Relaxed structures: Fm-3m Au(111) on P-6m2 InSe(0001)

7 cells of Au(111) on 4 of InSe(0001), with [3-1-2] along [11-20]; the film is strained by +4.7% and +4.7% in the plane and −6.0% along its normal. The learned potential PET-MAD placed the film on the substrate, for up to three pairs of terminations. DFT then relaxed up to 6 Å on each side of the interface, with the rest of the substrate held and the rest of the film rigid, and the same atoms of each slab alone.

The interface (Au35In32Se32), relaxed in r2SCAN+rVV10:
99
Lattice="8.0519 0 0 -4.026 6.9732 0 0 0 56" pbc="T T F"
Se 0.005 0.007 6.855
Se 4.031 0.007 6.855
Se -2.008 3.493 6.855
Se 2.018 3.493 6.855
In 0.005 2.331 8.126
In 4.031 2.331 8.126
In -2.008 5.817 8.126
In 2.018 5.817 8.126
In 0 2.324 10.916
In 4.026 2.324 10.916
In -2.013 5.811 10.916
In 2.013 5.811 10.916
Se 0 0 12.183
Se 4.026 0 12.183
Se -2.013 3.487 12.183
Se 2.013 3.487 12.183
Se 2.013 1.162 15.305
Se 6.039 1.162 15.305
Se 0 4.649 15.305
Se 4.026 4.649 15.305
In 0 0 16.573
In 4.026 0 16.573
In -2.013 3.487 16.573
In 2.013 3.487 16.573
In 0 0 19.361
In 4.026 0 19.361
In -2.013 3.487 19.361
In 2.013 3.487 19.361
Se 2.013 1.162 20.629
Se 6.039 1.162 20.629
Se 0 4.649 20.629
Se 4.026 4.649 20.629
Se 0 0 23.75
Se 4.026 0 23.75
Se -2.013 3.487 23.75
Se 2.013 3.487 23.75
In 0 2.324 25.018
In 4.026 2.324 25.018
In -2.013 5.811 25.018
In 2.013 5.811 25.018
In 0 2.324 27.806
In 4.026 2.324 27.806
In -2.013 5.811 27.806
In 2.013 5.811 27.806
Se 0 0 29.074
Se 4.026 0 29.074
Se -2.013 3.487 29.074
Se 2.013 3.487 29.074
Se 2.013 1.162 32.196
Se 6.039 1.162 32.196
Se 0 4.649 32.196
Se 4.026 4.649 32.196
In -2.012 3.486 33.444
In 4.026 0.002 33.46
In 2.01 3.485 33.463
In -4.025 6.972 33.461
In 0.015 0.005 36.249
In 4.01 0.042 36.246
In -2.02 3.504 36.211
In 1.983 3.491 36.253
Se 6.062 1.194 37.516
Se 4.019 4.625 37.524
Se -0.043 4.689 37.526
Se 2.003 1.178 37.568
Au 6.57 1.818 40.199
Au 4.226 3.792 40.199
Au -0.977 4.863 40.199
Au 3.69 0.836 40.261
Au 1.364 2.857 40.265
Au 1.938 5.795 40.274
Au -3.264 6.835 40.272
Au 4.838 2.196 42.45
Au -0.374 3.166 42.444
Au 7.117 0.193 42.482
Au 1.954 1.18 42.483
Au 2.543 4.159 42.477
Au -2.639 5.153 42.45
Au 0.213 6.15 42.475
Au 5.414 0.514 44.677
Au 0.238 1.51 44.677
Au 3.113 2.506 44.677
Au 5.989 3.502 44.677
Au 0.813 4.499 44.677
Au 3.689 5.495 44.677
Au -1.488 6.491 44.677
Au 3.692 0.845 46.907
Au 6.567 1.841 46.907
Au 1.391 2.837 46.907
Au 4.267 3.834 46.907
Au -0.909 4.83 46.907
Au 1.966 5.826 46.907
Au -3.21 6.822 46.907
Au 7.144 0.181 49.172
Au 1.967 1.178 49.172
Au 4.843 2.174 49.172
Au -0.333 3.17 49.172
Au 2.542 4.166 49.172
Au -2.634 5.162 49.172
Au 0.242 6.159 49.172

The strained slab of Fm-3m Au(111) alone (Au35), relaxed in r2SCAN+rVV10:
35
Lattice="8.0519 0 0 -4.026 6.9732 0 0 0 22.4" pbc="T T F"
Au 3.654 0.846 6.758
Au 6.53 1.842 6.758
Au 1.353 2.838 6.758
Au 4.229 3.834 6.758
Au -0.947 4.83 6.758
Au 1.928 5.827 6.758
Au -3.248 6.823 6.758
Au 7.109 0.184 8.986
Au 1.933 1.18 8.986
Au 4.808 2.176 8.986
Au -0.368 3.172 8.986
Au 2.508 4.168 8.986
Au -2.668 5.164 8.986
Au 0.207 6.161 8.986
Au 5.388 0.515 11.197
Au 0.211 1.512 11.197
Au 3.087 2.508 11.197
Au 5.963 3.504 11.197
Au 0.786 4.5 11.197
Au 3.662 5.496 11.197
Au -1.514 6.492 11.197
Au 3.665 0.847 13.426
Au 6.541 1.843 13.426
Au 1.365 2.839 13.426
Au 4.24 3.835 13.426
Au -0.936 4.831 13.426
Au 1.94 5.827 13.426
Au -3.236 6.824 13.426
Au 7.117 0.183 15.692
Au 1.941 1.179 15.692
Au 4.816 2.175 15.692
Au -0.36 3.171 15.692
Au 2.516 4.168 15.692
Au -2.66 5.164 15.692
Au 0.215 6.16 15.692
